Relaxed crystal structures

Mn7Fe3 (P21), relaxed in r2SCAN:
{"group": "P2_1", "cell": {"a": 6.507, "b": 6.4, "c": 6.471, "beta": 90.65}, "sites": [["Mn", "2a", 0.0509, 0, 0.0388], ["Mn", "2a", 0.1386, 0.3269, 0.2901], ["Mn", "2a", 0.1781, 0.9374, 0.4391], ["Mn", "2a", 0.203, 0.5748, 0.6286], ["Mn", "2a", 0.2936, 0.6761, 0.117], ["Mn", "2a", 0.3872, 0.9227, 0.7928], ["Mn", "2a", 0.4507, 0.2496, 0.5529], ["Fe", "2a", 0.0622, 0.1892, 0.6824], ["Fe", "2a", 0.3207, 0.312, 0.9333], ["Fe", "2a", 0.4343, 0.0612, 0.1834]]}

Re7Fe3 (P21), relaxed in r2SCAN:
{"group": "P2_1", "cell": {"a": 6.546, "b": 6.464, "c": 6.494, "beta": 90.12}, "sites": [["Re", "2a", 0.0574, 0, 0.0505], ["Re", "2a", 0.1542, 0.3209, 0.3053], ["Re", "2a", 0.1882, 0.9135, 0.4454], ["Re", "2a", 0.1945, 0.5684, 0.6513], ["Re", "2a", 0.2916, 0.6699, 0.0935], ["Re", "2a", 0.4084, 0.9214, 0.7974], ["Re", "2a", 0.4458, 0.2478, 0.5593], ["Fe", "2a", 0.0567, 0.1626, 0.6948], ["Fe", "2a", 0.3059, 0.2933, 0.9408], ["Fe", "2a", 0.4449, 0.0464, 0.1901]]}

Tc7Fe3 (P21), relaxed in r2SCAN:
{"group": "P2_1", "cell": {"a": 6.51, "b": 6.426, "c": 6.464, "beta": 90.12}, "sites": [["Tc", "2a", 0.0561, 0, 0.0513], ["Tc", "2a", 0.1545, 0.3242, 0.3065], ["Tc", "2a", 0.1896, 0.9146, 0.4465], ["Tc", "2a", 0.193, 0.5726, 0.6493], ["Tc", "2a", 0.2916, 0.6734, 0.0932], ["Tc", "2a", 0.407, 0.9245, 0.796], ["Tc", "2a", 0.447, 0.2504, 0.558], ["Fe", "2a", 0.0558, 0.165, 0.694], ["Fe", "2a", 0.3033, 0.2983, 0.9419], ["Fe", "2a", 0.4451, 0.0502, 0.1922]]}

Mn7Os3 (P21), relaxed in r2SCAN:
{"group": "P2_1", "cell": {"a": 6.645, "b": 6.629, "c": 6.585, "beta": 88.93}, "sites": [["Mn", "2a", 0.0471, 0, 0.0493], ["Mn", "2a", 0.1163, 0.3319, 0.2942], ["Mn", "2a", 0.1854, 0.9451, 0.4389], ["Mn", "2a", 0.2116, 0.581, 0.6124], ["Mn", "2a", 0.2927, 0.6766, 0.121], ["Mn", "2a", 0.3792, 0.9331, 0.7908], ["Mn", "2a", 0.4475, 0.2518, 0.544], ["Os", "2a", 0.0608, 0.1972, 0.6801], ["Os", "2a", 0.313, 0.3152, 0.9346], ["Os", "2a", 0.4364, 0.0676, 0.1868]]}

Mn7Ru3 (P21), relaxed in r2SCAN:
{"group": "P2_1", "cell": {"a": 6.58, "b": 6.648, "c": 6.599, "beta": 89.45}, "sites": [["Mn", "2a", 0.0426, 0, 0.0485], ["Mn", "2a", 0.1016, 0.3231, 0.2949], ["Mn", "2a", 0.1936, 0.9459, 0.4369], ["Mn", "2a", 0.2155, 0.5731, 0.6054], ["Mn", "2a", 0.3079, 0.664, 0.1424], ["Mn", "2a", 0.3535, 0.9142, 0.8034], ["Mn", "2a", 0.4467, 0.2514, 0.5451], ["Ru", "2a", 0.0587, 0.2023, 0.6885], ["Ru", "2a", 0.3102, 0.3223, 0.9355], ["Ru", "2a", 0.4296, 0.072, 0.1827]]}

Re7Co3 (P21), relaxed in r2SCAN:
{"group": "P2_1", "cell": {"a": 6.471, "b": 6.43, "c": 6.448, "beta": 90.1}, "sites": [["Re", "2a", 0.0537, 0, 0.0488], ["Re", "2a", 0.1502, 0.3222, 0.3019], ["Re", "2a", 0.1884, 0.9185, 0.4452], ["Re", "2a", 0.1975, 0.5677, 0.6454], ["Re", "2a", 0.2951, 0.6705, 0.1002], ["Re", "2a", 0.4003, 0.9253, 0.8034], ["Re", "2a", 0.4451, 0.2488, 0.5576], ["Co", "2a", 0.0574, 0.1683, 0.6965], ["Co", "2a", 0.3087, 0.3008, 0.9382], ["Co", "2a", 0.4419, 0.0536, 0.19]]}
